Relaxed crystal structures

W5N6 (P63/mcm), relaxed in OFR2:
{"group": "P6_3/mcm", "cell": {"a": 4.87, "c": 11.222}, "sites": [["W", "2a", 0, 0, 0.25], ["W", "4c", "1/3", "2/3", 0.25], ["W", "4d", "1/3", "2/3", 0], ["N", "12k", 0.3323, 0, 0.1304]]}
